Relaxed crystal structures

K2NaScBr6 (Fm-3m), relaxed in r2SCAN+rVV10:
{"group": "Fm-3m", "cell": {"a": 10.831}, "sites": [["K", "8c", 0.25, 0.25, 0.25], ["Na", "4a", 0, 0, 0], ["Sc", "4b", 0.5, 0.5, 0.5], ["Br", "24e", 0.258, 0, 0]]}

K2LiScF6 (Fm-3m), relaxed in r2SCAN+rVV10:
{"group": "Fm-3m", "cell": {"a": 8.059}, "sites": [["K", "8c", 0.25, 0.25, 0.25], ["Li", "4a", 0, 0, 0], ["Sc", "4b", 0.5, 0.5, 0.5], ["F", "24e", 0.2511, 0, 0]]}

K2NaGaF6 (Fm-3m), relaxed in r2SCAN+rVV10:
{"group": "Fm-3m", "cell": {"a": 8.161}, "sites": [["K", "8c", 0.25, 0.25, 0.25], ["Na", "4a", 0, 0, 0], ["Ga", "4b", 0.5, 0.5, 0.5], ["F", "24e", 0.2687, 0, 0]]}

K2LiLuF6 (Fm-3m), relaxed in r2SCAN+rVV10:
{"group": "Fm-3m", "cell": {"a": 8.247}, "sites": [["K", "8c", 0.25, 0.25, 0.25], ["Li", "4a", 0, 0, 0], ["Lu", "4b", 0.5, 0.5, 0.5], ["F", "24e", 0.2442, 0, 0]]}

K2CaBeF6 (Fm-3m), relaxed in r2SCAN+rVV10:
{"group": "Fm-3m", "cell": {"a": 7.969}, "sites": [["K", "8c", 0.25, 0.25, 0.25], ["Ca", "4a", 0, 0, 0], ["Be", "4b", 0.5, 0.5, 0.5], ["F", "24e", 0.2771, 0, 0]]}

HeK2SiF6 (Fm-3m), relaxed in r2SCAN+rVV10:
{"group": "Fm-3m", "cell": {"a": 8.099}, "sites": [["K", "8c", 0.25, 0.25, 0.25], ["He", "4a", 0, 0, 0], ["Si", "4b", 0.5, 0.5, 0.5], ["F", "24e", 0.291, 0, 0]]}
